Relaxed crystal structures

K2MgSnO4 (I-4), relaxed in HSE06:
{"group": "I-4", "cell": {"a": 5.807, "c": 8.116}, "sites": [["K", "2a", 0, 0, 0], ["K", "2c", 0, 0.5, 0.25], ["Sn", "2b", 0, 0, 0.5], ["Mg", "2d", 0, 0.5, 0.75], ["O", "8g", 0.1431, 0.2453, 0.6285]]}

Rb2MgSnO4 (I-4), relaxed in HSE06:
{"group": "I-4", "cell": {"a": 5.965, "c": 8.264}, "sites": [["Rb", "2a", 0, 0, 0], ["Rb", "2c", 0, 0.5, 0.25], ["Sn", "2b", 0, 0, 0.5], ["Mg", "2d", 0, 0.5, 0.75], ["O", "8g", 0.123, 0.2459, 0.6279]]}

K2ZnSnO4 (I-4), relaxed in HSE06:
{"group": "I-4", "cell": {"a": 5.834, "c": 7.953}, "sites": [["K", "2a", 0, 0, 0], ["K", "2c", 0, 0.5, 0.25], ["Sn", "2b", 0, 0, 0.5], ["Zn", "2d", 0, 0.5, 0.75], ["O", "8g", 0.1476, 0.2436, 0.6293]]}

K2CaSnO4 (I-4), relaxed in HSE06:
{"group": "I-4", "cell": {"a": 5.952, "c": 8.804}, "sites": [["K", "2a", 0, 0, 0], ["K", "2c", 0, 0.5, 0.25], ["Sn", "2b", 0, 0, 0.5], ["Ca", "2d", 0, 0.5, 0.75], ["O", "8g", 0.1628, 0.225, 0.619]]}

Rb2CaSnO4 (I-4), relaxed in HSE06:
{"group": "I-4", "cell": {"a": 6.155, "c": 8.784}, "sites": [["Rb", "2a", 0, 0, 0], ["Rb", "2c", 0, 0.5, 0.25], ["Sn", "2b", 0, 0, 0.5], ["Ca", "2d", 0, 0.5, 0.75], ["O", "8g", 0.1442, 0.2256, 0.6203]]}

RbKCaSnO4 (I-4), relaxed in HSE06:
{"group": "I-4", "cell": {"a": 6.094, "c": 8.571}, "sites": [["Rb", "2a", 0, 0, 0], ["K", "2c", 0, 0.5, 0.25], ["Sn", "2b", 0, 0, 0.5], ["Ca", "2d", 0, 0.5, 0.75], ["O", "8g", 0.1554, 0.2198, 0.6245]]}

K2SrSnO4 (I-4), relaxed in HSE06:
{"group": "I-4", "cell": {"a": 5.982, "c": 9.337}, "sites": [["K", "2a", 0, 0, 0], ["K", "2c", 0, 0.5, 0.25], ["Sn", "2b", 0, 0, 0.5], ["Sr", "2d", 0, 0.5, 0.75], ["O", "8g", 0.1738, 0.2144, 0.6132]]}

KNaCaSnO4 (I-4), relaxed in HSE06:
{"group": "I-4", "cell": {"a": 5.827, "c": 8.139}, "sites": [["K", "2a", 0, 0, 0], ["Na", "2c", 0, 0.5, 0.25], ["Sn", "2b", 0, 0, 0.5], ["Ca", "2d", 0, 0.5, 0.75], ["O", "8g", 0.1887, 0.2075, 0.6321]]}

Rb2SrSnO4 (I-4), relaxed in HSE06:
{"group": "I-4", "cell": {"a": 6.226, "c": 9.156}, "sites": [["Rb", "2a", 0, 0, 0], ["Rb", "2c", 0, 0.5, 0.25], ["Sn", "2b", 0, 0, 0.5], ["Sr", "2d", 0, 0.5, 0.75], ["O", "8g", 0.156, 0.215, 0.615]]}

Cs2SrSnO4 (I-4), relaxed in HSE06:
{"group": "I-4", "cell": {"a": 6.419, "c": 9.272}, "sites": [["Cs", "2a", 0, 0, 0], ["Cs", "2c", 0, 0.5, 0.25], ["Sn", "2b", 0, 0, 0.5], ["Sr", "2d", 0, 0.5, 0.75], ["O", "8g", 0.1356, 0.2168, 0.6157]]}

CsRbSrSnO4 (I-4), relaxed in HSE06:
{"group": "I-4", "cell": {"a": 6.367, "c": 8.971}, "sites": [["Cs", "2a", 0, 0, 0], ["Rb", "2c", 0, 0.5, 0.25], ["Sn", "2b", 0, 0, 0.5], ["Sr", "2d", 0, 0.5, 0.75], ["O", "8g", 0.1481, 0.2105, 0.6199]]}

K2CaSnO4 (C2/m), relaxed in HSE06:
{"group": "C2/m", "cell": {"a": 12.394, "b": 3.321, "c": 5.861, "beta": 99.93}, "sites": [["K", "4i", 0.2517, 0, 0.7527], ["Ca", "2a", 0, 0, 0], ["Sn", "2d", 0, 0.5, 0.5], ["O", "4i", 0.092, 0, 0.3907], ["O", "4i", 0.4077, 0, 0.173]]}

K2CaSnO4 (P2/c), relaxed in HSE06:
{"group": "P2/c", "cell": {"a": 6.48, "b": 6.753, "c": 5.732, "beta": 107.78}, "sites": [["Sn", "2e", 0, 0.1248, 0.25], ["Ca", "2e", 0, 0.6229, 0.25], ["K", "2f", 0.5, 0.3779, 0.25], ["K", "2f", 0.5, 0.8779, 0.25], ["O", "4g", 0.177, 0.1038, 0.9917], ["O", "4g", 0.1914, 0.6539, 0.9589]]}

K2MgSnO4 (P2/c), relaxed in HSE06:
{"group": "P2/c", "cell": {"a": 6.362, "b": 6.385, "c": 5.517, "beta": 106.88}, "sites": [["Sn", "2e", 0, 0.1329, 0.25], ["Mg", "2e", 0, 0.6169, 0.25], ["K", "2f", 0.5, 0.3812, 0.25], ["K", "2f", 0.5, 0.8704, 0.25], ["O", "4g", 0.177, 0.1159, 0.9796], ["O", "4g", 0.1797, 0.6331, 0.9714]]}

K2MgSnO4 (Pca21), relaxed in HSE06:
{"group": "Pca2_1", "cell": {"a": 11.616, "b": 5.794, "c": 16.274}, "sites": [["Sn", "4a", 0.0147, 0.0238, 0.188], ["Sn", "4a", 0.7356, 0.482, 0.9335], ["Mg", "4a", 0.9882, 0.4754, 0.8084], ["Mg", "4a", 0.2673, 0.0167, 0.0643], ["K", "4a", 0.0051, 0.5184, 0.0562], ["K", "4a", 0.9914, -0.0087, 0.9394], ["K", "4a", 0.2698, 0.5325, 0.183], ["K", "4a", 0.7282, 0.9699, 0.8145], ["O", "4a", 0.3136, 0.289, 0.0011], ["O", "4a", 0.688, 0.2143, 0.9974], ["O", "4a", 0.413, 0.8754, 0.0994], ["O", "4a", 0.5943, 0.6263, 0.8946], ["O", "4a", 0.9781, 0.197, 0.2877], ["O", "4a", 0.016, 0.3033, 0.7065], ["O", "4a", 0.175, 0.0919, 0.1612], ["O", "4a", 0.8303, 0.393, 0.84]]}
